Relaxed surfaces of SiZn2O4 (R-3)

Miller indices refer to the conventional cell with roughly a = 13.9 Å, c = 9.3 Å. A slab's termination, or an adsorbate's site, needn't be the most stable one. Unless it was free, the lattice is the bulk crystal's, which may come from another functional.

A (21-31) slab (72 O, 18 Si and 36 Zn atoms), relaxed in r2SCAN:
126
Lattice="8.6247 0 0 -0.6896 14.755 0 0 0 26.009" pbc="T T F"
O 2.18 0.187 7.199
O 0.787 6.879 7.312
O 7.613 4.905 7.645
Zn -0.144 8.748 7.608
O 7.45 10.36 7.575
O 4.087 14.469 7.575
Zn 2.581 6.595 7.738
Zn 2.099 1.861 7.75
O 3.965 5.387 7.767
Zn 5.723 13.737 7.953
O 7.908 0.054 8.095
O 1.531 9.807 8.101
Si 2.635 14.361 8.198
Zn 0.84 11.602 8.274
Zn 6.767 3.512 8.439
Si -0.269 6.122 8.361
O 2.338 3.457 8.534
O 2.273 12.82 8.642
O 7.47 7.436 8.749
O 5.455 11.955 8.685
O 4.986 3.116 8.912
Si 3.776 4.238 8.856
Si 6.785 11.018 8.904
O 8.086 2.371 9.349
O 2.739 7.79 9.278
O 8.004 11.999 9.422
Si 7.904 0.734 9.538
Si 2.091 9.252 9.535
O 3.286 0.632 9.552
O 0.465 5.528 9.744
Zn 3.742 12.014 9.662
Zn 0.868 3.643 9.879
O 6.414 9.92 10.054
Zn 4.896 1.553 10.162
O 3.245 10.207 10.176
O 6.454 0.43 10.279
O 3.64 4.851 10.368
Zn 7.638 8.466 10.373
O 0.406 0.131 10.559
O 0.818 9.254 10.576
Zn 3.295 6.709 10.77
Zn -0.23 12.995 11.016
Zn 2.096 0.894 11.097
Zn 4.818 9.538 11.096
O 1.666 2.774 11.412
O 3.779 12.986 11.385
O 4.812 7.639 11.526
Zn 0.299 6.032 11.674
Zn 5.455 13.919 11.721
O 7.392 7.182 11.791
O 1.308 12.197 11.918
O 4.879 2.261 12.06
Zn 4.261 4.121 12.063
O 1.93 6.961 12.116
O 6.817 12.587 12.092
Zn 0.925 10.322 12.214
Si 5.933 6.973 12.492
Si 2.57 13.074 12.484
O 2.062 14.62 12.616
O 5.652 5.374 12.712
O 5.178 10.541 12.717
O 0.12 4.434 12.822
Si 1.399 3.406 12.904
Si 6.536 11.349 13.105
O 7.815 10.321 13.187
O 2.757 4.214 13.292
O 2.283 9.381 13.297
O 5.873 0.135 13.393
Si 5.365 1.681 13.525
Si 2.002 7.782 13.517
Zn 7.01 4.433 13.795
O 1.118 2.168 13.917
O 6.005 7.794 13.893
Zn 3.674 10.634 13.946
O 3.056 12.494 13.949
O 6.627 2.558 14.091
O 0.543 7.573 14.218
Zn 2.48 0.836 14.288
Zn 7.636 8.723 14.335
O 3.123 7.116 14.483
O 4.156 1.769 14.624
O 6.269 11.981 14.597
Zn 3.117 5.217 14.913
Zn 5.839 13.861 14.912
Zn 8.165 1.76 14.993
Zn 4.64 8.046 15.239
O 7.117 5.501 15.433
O 7.529 14.624 15.45
Zn 0.297 6.289 15.636
O 4.295 9.904 15.641
O 1.481 14.325 15.73
O 4.69 4.548 15.833
Zn 3.039 13.202 15.846
O 1.521 4.835 15.955
Zn 7.067 11.112 16.13
Zn 4.193 2.741 16.347
O 7.47 9.227 16.265
Si 5.845 5.503 16.474
Si 0.031 14.021 16.471
O 4.649 14.123 16.457
O -0.069 2.756 16.587
O 5.196 6.965 16.731
O -0.151 12.384 16.66
Si 1.15 3.737 17.104
O 2.949 11.639 17.097
Si 4.159 10.517 17.153
O 2.48 2.8 17.324
O 0.465 7.319 17.26
O 5.662 1.935 17.367
O 5.597 11.298 17.475
Si 8.205 8.633 17.648
Zn 1.169 11.243 17.57
Zn 7.096 3.153 17.735
Si 5.301 0.394 17.811
O 6.404 4.948 17.908
O 0.027 14.701 17.914
Zn 2.212 1.018 18.056
O 3.97 9.368 18.242
Zn 5.354 8.16 18.271
Zn 5.836 12.894 18.258
O 3.848 0.286 18.434
O 0.485 4.395 18.434
Zn 8.079 6.007 18.401
O 0.322 9.85 18.364
O 7.148 7.876 18.697
O 5.755 14.568 18.81

A (21-31) slab (72 O, 18 Si and 36 Zn atoms), relaxed in r2SCAN:
126
Lattice="8.6247 0 0 -0.6896 14.755 0 0 0 26.6214" pbc="T T F"
O 7.179 5.925 7.485
O 4.372 9.854 7.722
O 7.293 14.585 7.789
O 5.126 4.389 7.931
Zn 5.806 8.655 7.865
O 1.402 14.28 7.885
Zn 0.278 6.109 8.022
O 1.695 4.919 8.204
Zn 2.831 13.197 8.241
Zn 7.442 1.535 8.279
O 7.545 9.211 8.276
O 4.59 13.93 8.359
Si 6.001 5.596 8.524
Zn 6.278 12.811 8.484
Si 0.007 14.139 8.639
O -0.066 2.947 8.79
Zn 4.329 3.047 8.793
O 5.201 7.009 8.79
O -0.429 12.595 8.998
Si 4.039 10.538 9.127
O 2.693 11.511 9.099
Si 1.342 3.728 9.18
O 5.702 1.627 9.265
O 2.595 2.683 9.405
O 5.344 11.474 9.54
O 0.199 7.288 9.574
Si 5.34 0.079 9.723
Si 8.06 8.73 9.709
Zn 0.859 11.511 9.933
O 0.729 0.299 10.021
O 6.509 5.076 10.073
O 3.808 9.436 10.328
Zn 7.5 3.512 10.359
O 0.564 9.701 10.427
Zn 5.02 7.917 10.487
O 3.235 14.701 10.527
Zn 2.377 1.125 10.57
O 0.917 4.294 10.71
O 5.832 14.2 10.659
O 6.819 8.676 10.805
Zn 0.598 6.229 11.094
Zn 5.757 12.272 11.248
Zn 2.168 9.043 11.291
Zn 8.05 0.379 11.471
O 1.092 12.538 11.662
O 7.565 2.246 11.778
O 2.13 7.155 11.822
Zn 6.206 5.524 11.998
O 4.714 6.712 11.988
Zn 2.806 13.378 11.961
O 7.303 11.609 12.178
O 4.181 12.055 12.344
O 2.255 1.789 12.424
Zn 1.63 3.658 12.448
Zn 6.935 9.699 12.429
O 7.876 6.382 12.468
Si 3.286 6.507 12.751
Si -0.113 12.54 12.766
O 3.031 4.903 13.002
O 2.537 10.022 12.971
O 7.941 14.058 12.987
O 6.08 3.939 13.198
Si 7.35 2.907 13.279
Si 3.92 10.794 13.343
O 5.19 9.763 13.423
O -0.386 8.798 13.62
O 2.639 14.399 13.635
O 0.108 3.68 13.651
Si 2.758 1.162 13.856
Si 7.984 7.194 13.87
Zn 4.335 4.003 14.192
O 3.393 7.319 14.154
Zn 1.015 10.044 14.173
O 0.39 11.912 14.198
O 7.088 1.647 14.277
O 3.967 2.093 14.444
O 6.556 6.99 14.634
Zn 5.063 8.178 14.623
Zn 8.464 0.324 14.661
O 0.515 6.546 14.799
O 3.705 11.455 14.843
O 1.553 1.164 14.959
Zn 3.22 13.323 15.151
Zn 0.477 4.659 15.33
Zn 5.513 1.429 15.373
Zn 2.047 7.472 15.527
O 4.451 5.026 15.816
O 1.728 9.408 15.911
O 4.748 14.257 15.963
Zn 6.249 5.785 16.135
Zn 0.268 12.576 16.052
O 7.345 13.756 16.094
O 2.081 4 16.194
O 7.461 4.265 16.294
Zn 3.769 10.19 16.262
O 4.761 8.626 16.548
O 1.916 13.403 16.6
Zn 1.786 2.191 16.689
Si 3.21 4.971 16.913
Si 5.93 13.623 16.898
O 2.446 6.413 17.047
O 5.926 2.227 17.081
O 0.05 11.018 17.217
Si 1.303 9.974 17.441
O 5.568 12.075 17.357
O -0.048 2.19 17.523
Si 7.231 3.163 17.495
O 3.074 1.107 17.623
O 6.068 6.693 17.831
Zn 6.941 10.654 17.829
O 2.711 10.754 17.832
Si 1.949 14.318 17.982
Zn 4.992 0.891 18.137
Si 5.268 8.105 18.097
O 3.725 4.491 18.345
Zn 3.827 12.167 18.342
O 5.99 14.526 18.262
Zn 8.439 0.504 18.38
O 0.95 8.783 18.417
Zn 2.367 7.593 18.6
O 6.144 9.313 18.691
O 0.554 14.176 18.736
Zn 5.464 5.047 18.757
O 3.288 13.872 18.832
O 6.897 3.848 18.9
O 4.091 7.777 19.136

A (11-20) slab (48 O, 12 Si and 24 Zn atoms), relaxed in r2SCAN:
84
Lattice="8.6247 0 0 3.3346 8.6695 0 0 0 27.9595" pbc="T T F"
O 7.137 3.386 7.039
O 3.703 2.464 7.269
Zn 5.329 3.187 7.31
O 6.11 8.619 7.32
Si 3.363 1.18 8.163
Zn 5.592 7.266 8.416
Si 7.512 3.069 8.582
O 7.829 1.464 8.845
Zn 6.453 0.215 9.11
O 4.637 0.667 9.117
O 8.799 3.914 9.156
O 6.091 3.414 9.31
Zn 8.615 5.78 9.336
O 10.07 6.995 9.293
O 2.31 1.632 9.378
O 4.013 7.488 9.446
O 3.212 4.95 9.465
O 6.811 6.413 9.579
Zn 0.692 0.738 9.847
Zn 2.064 3.5 9.775
Si 2.879 6.429 9.944
Zn 4.304 0.852 11.042
Zn 5.535 3.706 11.077
Si 6.697 6.537 11.214
O 8.212 6.002 11.62
O 2.68 6.546 11.571
O 6.197 0.377 11.693
O 8.824 0.814 11.724
O 6.465 8.079 11.691
O 4.092 2.603 11.798
O 1.658 3.523 11.765
O 5.579 5.536 11.802
O 7.148 2.894 11.971
Si 7.395 1.333 12.318
Zn 8.56 4.167 12.314
Zn 9.636 7.166 12.326
Zn 1.682 0.211 12.809
Si 2.857 3.072 12.765
Zn 3.996 5.95 12.874
O 2.398 1.801 13.703
O 3.355 4.313 13.695
O 7.473 1.198 13.948
O 4.487 7.471 14.011
O 8.604 4.356 14.265
O 9.562 6.869 14.256
Zn 7.963 2.719 15.086
Si 9.102 5.597 15.194
Zn 10.278 8.458 15.151
Zn 2.323 1.503 15.634
Zn 3.399 4.503 15.645
Si 4.565 7.336 15.642
O 4.811 5.776 15.988
O 6.38 3.134 16.157
O 10.301 5.147 16.194
O 7.867 6.067 16.161
O 3.136 7.856 16.235
O 5.494 0.59 16.269
O 3.747 2.668 16.339
O 5.762 8.292 16.267
O 9.279 2.124 16.389
Si 5.262 2.132 16.746
Zn 6.424 4.963 16.883
Zn 7.655 7.817 16.918
Si 9.08 2.241 18.015
Zn 11.267 7.931 18.112
Zn 9.896 5.17 18.184
O 5.148 2.257 18.38
O 7.947 1.181 18.513
O 8.747 3.719 18.494
Zn 3.345 2.89 18.623
O 5.868 5.255 18.649
O 9.65 7.037 18.582
O 1.889 1.674 18.666
O 3.161 4.755 18.803
O 7.322 8.003 18.842
Zn 5.507 8.454 18.85
O 4.13 7.206 19.115
Si 4.447 5.601 19.377
Zn 6.368 1.403 19.544
Si 8.596 7.489 19.797
O 5.849 0.051 20.639
Zn 6.63 5.482 20.65
O 8.256 6.206 20.69
O 4.823 5.283 20.921

A (3-1-21) slab (72 O, 18 Si and 36 Zn atoms), relaxed in r2SCAN:
126
Lattice="8.6247 0 0 0.6896 14.755 0 0 0 26.0873" pbc="T T F"
O 5.426 2.941 7.054
O 8.817 6.854 7.114
O 3.514 12.835 7.205
Zn 8.019 5.243 7.369
O 0.797 12.286 7.443
Zn 5.073 1.256 7.603
O 0.519 3.803 7.996
Zn 2.236 4.436 8.044
Zn 8.468 13.765 7.985
O 3.979 4.911 8.093
Si 2.172 12.851 8.079
Zn 4.585 11.716 8.191
O 6.823 14.489 8.204
Si 5.29 3.926 8.317
O 6.504 4.994 8.417
O 1.442 8.911 8.38
Si 0.728 7.515 8.482
O 4.952 9.968 8.475
O 1.674 14.364 8.562
O 3.921 0.451 8.912
Zn 3.685 6.705 8.901
O 1.863 6.343 9.056
O 5.17 7.567 9.441
O 2.526 11.994 9.491
Si 5.807 14.259 9.511
Zn 2.105 0.716 9.58
Si 0.462 3.203 9.571
O 8.078 2.01 9.682
O 2.048 2.722 9.698
O 5.139 3.094 9.722
O 8.218 7.493 9.692
Zn 1.849 10.189 9.677
O 5.473 12.703 9.726
Zn 6.669 6.389 9.794
Si 4.877 9.145 9.825
O 3.398 9.195 10.535
O 0.264 4.433 10.647
Zn 6.498 1.952 10.697
O 5.78 0.164 10.837
Zn 3.563 3.195 10.861
O 6.029 9.596 10.906
Zn 1.634 5.776 10.984
Zn 7.873 8.892 11.024
O 9.088 10.388 11.177
Zn 5.77 11.497 11.256
Zn 2.814 12.724 11.261
O 3.226 14.651 11.336
O 3.47 5.111 11.385
O 6.1 5.543 11.414
Zn 7.58 4.542 12.148
O 7.327 12.248 12.107
O 1.413 7.178 12.243
Si 4.722 5.739 12.262
Zn 2.912 8.451 12.255
O 4.135 11.733 12.297
O 7.004 2.74 12.443
Si 8.736 11.451 12.376
O 3.528 2.113 12.478
O 1.28 12.577 12.478
O 4.462 7.292 12.63
Zn 6.785 14.048 12.6
Si 3.111 0.531 12.71
O 7.607 7.934 12.729
Si 8.848 7.109 13.377
O 5.042 14.462 13.358
O 7.498 0.349 13.457
Zn 5.864 8.348 13.488
O 4.955 4.9 13.644
O 8.431 5.528 13.609
O 2.744 9.819 13.609
Si 3.913 10.945 13.711
O 1.922 0.462 13.844
Si 7.237 1.902 13.825
O 8.514 10.663 13.791
Zn 1.113 13.945 13.833
Zn 4.379 3.099 13.939
O 5.322 10.148 13.98
O 5.859 2.098 14.674
O 8.489 2.53 14.702
O 0.798 7.745 14.752
Zn 1.21 9.672 14.827
Zn 6.879 10.899 14.831
O 3.561 12.008 14.91
Zn 1.7 1.865 15.103
Zn 4.776 13.504 15.064
Zn 8.396 4.446 15.226
O 6.62 12.8 15.182
O 6.179 7.476 15.251
O 3.07 3.207 15.44
Zn 5.461 5.689 15.39
O 0.626 13.201 15.552
Zn 5.29 1.252 16.293
Si 7.772 13.251 16.262
O 3.741 0.148 16.396
O 6.821 4.547 16.365
O 1.286 4.919 16.389
O 3.882 5.631 16.406
O 7.176 9.693 16.362
Zn 2.175 12.206 16.41
Si 2.873 4.438 16.517
Zn 1.23 6.925 16.507
O 6.79 0.073 16.646
Si 6.842 8.137 16.576
O 1.498 10.402 16.597
O 1.471 1.298 17.031
Zn 8.275 0.936 17.186
O 8.038 7.19 17.175
O 2.351 8.032 17.525
Si 2.607 0.126 17.605
O 7.697 12.428 17.613
O 5.455 2.647 17.67
O 2.582 13.485 17.708
Si 6.669 3.714 17.771
O 5.826 7.907 17.884
Zn 8.064 10.679 17.896
O 7.981 2.73 17.994
Zn 1.098 3.205 18.044
Si 1.852 9.545 18.008
O 2.816 3.838 18.091
Zn 4.18 8.631 18.102
Zn 6.887 6.385 18.484
O 3.227 10.11 18.644
Zn 3.94 2.398 18.718
O 0.51 9.561 18.883
O 3.143 0.787 18.973
O 6.533 4.699 19.033

A (01-12) slab (72 O, 18 Si and 36 Zn atoms), relaxed in r2SCAN:
126
Lattice="8.6247 0 0 0 13.9426 0 0 0 26.9333" pbc="T T F"
O 6.987 12.916 7.127
O 0.873 11.872 7.269
O 2.578 9.678 7.582
Zn 5.876 11.476 7.625
Zn 2.671 11.672 7.556
O 5.286 9.649 7.713
O 2.276 4.899 7.758
O 4.288 7.405 8.05
O 4.755 2.124 8.101
Si 8.22 12.569 8.075
Zn 0.693 10.051 8.214
Zn 6.145 7.936 8.278
Si 3.866 8.972 8.293
O 4.21 12.233 8.382
Zn 3.934 5.517 8.513
O 7.315 2.801 8.767
O 5.612 4.598 8.793
Zn 3.21 1.558 8.863
O 1.622 2.515 8.937
O 7.694 11.171 8.851
Zn 7.437 4.998 9.049
O 7.639 7.085 8.952
Si 5.73 2.942 9.054
Si 1.84 4.157 9.101
O 0.108 13.62 9.222
Zn 8.594 1.659 9.505
O 0.491 4.754 9.824
O 0.691 9.003 9.778
O 3.77 9.175 9.912
Si 3.847 12.485 9.976
O 3.074 4.48 10.126
O 3.552 0.118 10.154
Si 8.064 8.053 10.232
O 2.402 11.716 10.249
O 6.725 8.99 10.45
Zn 6.771 10.936 10.558
O 5.491 2.507 10.657
Zn 2.161 9.827 10.786
O 5.104 11.964 10.888
Zn 0.818 12.801 10.884
Zn 4.952 8.36 11.235
O 5.302 6.548 11.324
O 8.602 1.91 11.502
O 8.55 7.257 11.539
Zn 4.23 1.321 11.557
Zn 0.29 5.31 11.657
O 8.171 11.541 11.803
O 2.619 2.282 12.028
Zn 6.904 2.798 11.978
Zn 3.212 4.196 11.976
O 7.114 4.736 12.049
O 1.483 13.852 12.35
Si 1.24 1.541 12.464
Si 5.859 5.674 12.536
O 2.116 9.312 12.624
O 1.708 5.088 12.908
Zn 5.063 12.397 12.851
O 4.735 9.192 13.012
O 4.921 0.373 13.102
O 4.705 4.659 13.103
Zn 0.6 8.166 13.112
Si 7.931 11.087 13.361
O 3.456 11.45 13.444
O 7.813 9.464 13.489
Si 3.338 9.827 13.572
O 6.565 2.312 13.83
O 6.349 6.599 13.831
Zn 2.045 12.748 13.821
O 6.535 11.722 13.921
O 0.937 1.883 14.025
Zn 6.207 8.517 14.082
O 0.529 11.602 14.309
Si 5.411 1.297 14.398
Si 1.405 5.43 14.47
O 1.162 7.061 14.583
O 4.155 2.235 14.885
O 0.026 4.689 14.905
Zn 8.057 2.775 14.957
Zn 4.366 4.173 14.955
O 3.099 9.372 15.13
Zn 2.355 1.661 15.277
O 2.668 5.062 15.431
Zn 7.04 5.651 15.376
O 2.72 13.657 15.394
O 5.968 0.423 15.609
Zn 6.318 12.554 15.699
Zn 1.827 8.112 16.05
O 6.166 8.95 16.046
Zn 0.484 11.087 16.147
O 5.779 4.464 16.277
Zn 4.499 9.978 16.375
O 4.545 11.924 16.483
O 0.243 9.198 16.684
Si 3.206 12.861 16.701
O 8.196 2.491 16.807
O 7.717 6.854 16.78
Si 7.422 8.429 16.957
O 7.5 11.739 17.021
O 2.154 2.217 17.11
O 1.954 11.911 17.155
Zn 2.676 5.312 17.428
O 2.537 7.294 17.711
Si 0.805 2.814 17.832
Zn 3.833 1.974 17.884
Si 5.539 4.03 17.88
O 1.023 4.456 17.996
O 3.631 13.828 17.981
O 5.658 2.373 18.14
Zn 8.06 5.414 18.071
O 3.576 9.742 18.082
O 3.955 4.171 18.166
Zn 7.336 1.454 18.421
O 7.059 8.68 18.552
Si 7.404 11.941 18.64
Zn 1.952 10.862 18.719
Zn 5.125 12.978 18.655
O 6.515 4.848 18.833
Si 3.05 8.345 18.858
O 6.981 13.508 18.883
O 0.369 2.072 19.176
O 5.984 11.265 19.22
Zn 5.394 9.438 19.309
Zn 8.599 9.242 19.377
O 0.067 11.236 19.351
O 1.772 9.041 19.664
O 4.282 7.998 19.806
